Relaxed structures: Fd-3m Ge(110) on Pa-3 MgTe2(110)

3 cells of Ge(110) on 1 of MgTe2(110), with [1-1-2] along [001]; the film is strained by +1.6% and +1.6% in the plane and −0.8% along its normal. The learned potential PET-MAD placed the film on the substrate, for up to three pairs of terminations. DFT then relaxed up to 6 Å on each side of the interface, with the rest of the substrate held and the rest of the film rigid, and the same atoms of each slab alone.

The interface (Ge66H6Mg18Te36), relaxed in r2SCAN+rVV10:
126
Lattice="7.0431 0 0 0 9.9604 0 0 0 57.6" pbc="T T F"
Te 4.68 4.923 6.505
Te 4.367 8.888 7.579
Te 2.595 1.087 7.659
Mg 6.939 0.112 8.138
Mg 7.023 5.008 8.051
Te 2.855 5.048 8.608
Te 6.169 2.602 9.141
Mg 3.378 2.477 10.13
Mg 3.574 7.519 10.079
Te 6.234 6.386 10.338
Te 0.875 8.564 10.26
Te 0.774 2.488 11.392
Te 4.297 0.016 11.537
Mg 0 0 12.687
Te 4.319 3.852 12.687
Mg 0 4.98 12.687
Te 2.724 6.108 12.687
Te 2.724 0 13.815
Te 6.246 7.47 14.049
Te 6.246 1.362 15.177
Mg 3.522 2.49 15.177
Te 0.797 3.618 15.177
Mg 3.522 7.47 15.177
Te 0.797 7.47 16.305
Te 4.319 4.98 16.539
Mg 0 0 17.667
Te 2.724 1.128 17.667
Mg 0 4.98 17.667
Te 4.319 8.832 17.667
Te 2.724 4.98 18.795
Te 6.246 2.49 19.029
Mg 3.522 2.49 20.157
Te 6.246 6.342 20.157
Mg 3.522 7.47 20.157
Te 0.797 8.598 20.157
Te 0.797 2.49 21.285
Te 4.319 0 21.519
Mg 0 0 22.647
Te 4.319 3.852 22.647
Mg 0 4.98 22.647
Te 2.724 6.108 22.647
Te 2.734 9.936 23.796
Te 6.261 7.487 24.009
Mg 3.559 2.45 25.077
Te 0.825 3.595 25.122
Te 6.282 1.337 25.201
Mg 3.525 7.446 25.158
Te 4.354 4.928 26.294
Te 0.816 7.63 26.325
Mg 6.955 5.199 27.433
Te 4.444 8.759 27.744
Mg 0.045 0.102 27.785
Te 2.997 1.292 27.967
Te 2.574 4.53 28.371
Ge 6.359 1.889 29.767
Ge 6.449 4.401 29.903
Ge 1.373 8.493 29.892
Ge 3.746 7.796 30.183
Ge 1.597 0.993 30.345
Ge 4.166 5.338 30.297
Ge 5.321 1.154 31.921
Ge 0.438 5.242 31.987
Ge 0.422 7.719 32.014
Ge 5.17 8.65 32.027
Ge 2.992 1.977 32.073
Ge 2.795 4.446 32.119
Ge 1.688 1.116 33.997
Ge 6.389 1.947 33.986
Ge 6.357 4.425 34.002
Ge 4.029 5.297 34.043
Ge 3.979 7.776 33.999
Ge 1.632 8.589 33.981
Ge 5.178 1.118 35.986
Ge 2.845 1.958 35.987
Ge 2.83 4.438 35.986
Ge 0.498 5.278 35.987
Ge 0.483 7.759 35.986
Ge 5.193 8.598 35.987
Ge 1.657 1.118 37.971
Ge 6.367 1.958 37.971
Ge 6.352 4.438 37.971
Ge 4.019 5.278 37.971
Ge 4.004 7.759 37.971
Ge 1.672 8.598 37.971
Ge 5.178 1.118 39.955
Ge 2.845 1.958 39.956
Ge 2.83 4.438 39.955
Ge 0.498 5.278 39.956
Ge 0.483 7.759 39.955
Ge 5.193 8.598 39.956
Ge 1.657 1.118 41.94
Ge 6.367 1.958 41.941
Ge 6.352 4.438 41.94
Ge 4.019 5.278 41.941
Ge 4.004 7.759 41.94
Ge 1.672 8.598 41.941
Ge 5.178 1.118 43.925
Ge 2.845 1.958 43.925
Ge 2.83 4.438 43.925
Ge 0.498 5.278 43.925
Ge 0.483 7.759 43.925
Ge 5.193 8.598 43.925
Ge 1.658 1.119 45.908
Ge 6.367 1.959 45.907
Ge 6.353 4.439 45.908
Ge 4.019 5.279 45.907
Ge 4.005 7.76 45.908
Ge 1.671 8.599 45.907
Ge 5.175 1.12 47.89
Ge 2.849 1.963 47.89
Ge 2.828 4.44 47.89
Ge 0.501 5.283 47.89
Ge 0.48 7.76 47.89
Ge 5.197 8.603 47.89
Ge 1.632 1.105 49.824
Ge 6.387 1.977 49.829
Ge 6.328 4.425 49.824
Ge 4.039 5.297 49.829
Ge 3.98 7.745 49.824
Ge 1.691 8.617 49.829
H 5.678 1.474 51.102
H 2.339 1.611 51.096
H 3.33 4.794 51.102
H 7.034 4.931 51.096
H 0.982 8.114 51.102
H 4.686 8.251 51.096

The strained slab of Fd-3m Ge(110) alone (Ge66H6), relaxed in r2SCAN+rVV10:
72
Lattice="7.0431 0 0 0 9.9604 0 0 0 34.56" pbc="T T F"
Ge 6.591 4.659 6.559
Ge 1.411 8.404 6.563
Ge 1.432 0.829 7.303
Ge 6.563 2.267 7.288
Ge 4.324 5.385 7.337
Ge 3.677 7.675 7.341
Ge 5.172 1.151 8.949
Ge 2.744 4.411 8.934
Ge 0.404 5.269 8.868
Ge 0.553 7.786 8.87
Ge 5.257 8.649 8.936
Ge 2.835 1.949 8.951
Ge 1.644 1.119 10.943
Ge 6.357 1.982 10.944
Ge 6.347 4.459 10.916
Ge 3.995 5.282 10.909
Ge 4.003 7.778 10.91
Ge 1.652 8.602 10.915
Ge 5.164 1.132 12.92
Ge 2.832 1.972 12.921
Ge 2.817 4.452 12.92
Ge 0.484 5.292 12.921
Ge 0.469 7.772 12.92
Ge 5.179 8.612 12.921
Ge 1.643 1.132 14.905
Ge 6.353 1.972 14.905
Ge 6.338 4.452 14.905
Ge 4.005 5.292 14.905
Ge 3.99 7.772 14.905
Ge 1.658 8.612 14.905
Ge 5.164 1.132 16.89
Ge 2.832 1.972 16.89
Ge 2.817 4.452 16.89
Ge 0.484 5.292 16.89
Ge 0.469 7.772 16.89
Ge 5.179 8.612 16.89
Ge 1.643 1.132 18.874
Ge 6.353 1.972 18.875
Ge 6.338 4.452 18.874
Ge 4.005 5.292 18.875
Ge 3.99 7.772 18.874
Ge 1.658 8.612 18.875
Ge 5.164 1.132 20.859
Ge 2.832 1.972 20.86
Ge 2.817 4.452 20.859
Ge 0.484 5.292 20.86
Ge 0.469 7.772 20.859
Ge 5.179 8.612 20.86
Ge 1.644 1.133 22.843
Ge 6.353 1.973 22.842
Ge 6.339 4.453 22.843
Ge 4.005 5.293 22.842
Ge 3.991 7.773 22.843
Ge 1.657 8.613 22.842
Ge 5.162 1.133 24.824
Ge 2.835 1.977 24.824
Ge 2.814 4.454 24.824
Ge 0.487 5.297 24.824
Ge 0.466 7.774 24.824
Ge 5.183 8.617 24.824
Ge 1.618 1.119 26.758
Ge 6.373 1.99 26.763
Ge 6.314 4.439 26.758
Ge 4.025 5.311 26.763
Ge 3.966 7.759 26.758
Ge 1.677 8.631 26.763
H 5.664 1.488 28.036
H 2.325 1.625 28.03
H 3.316 4.808 28.036
H 7.02 4.945 28.03
H 0.968 8.128 28.036
H 4.673 8.265 28.03
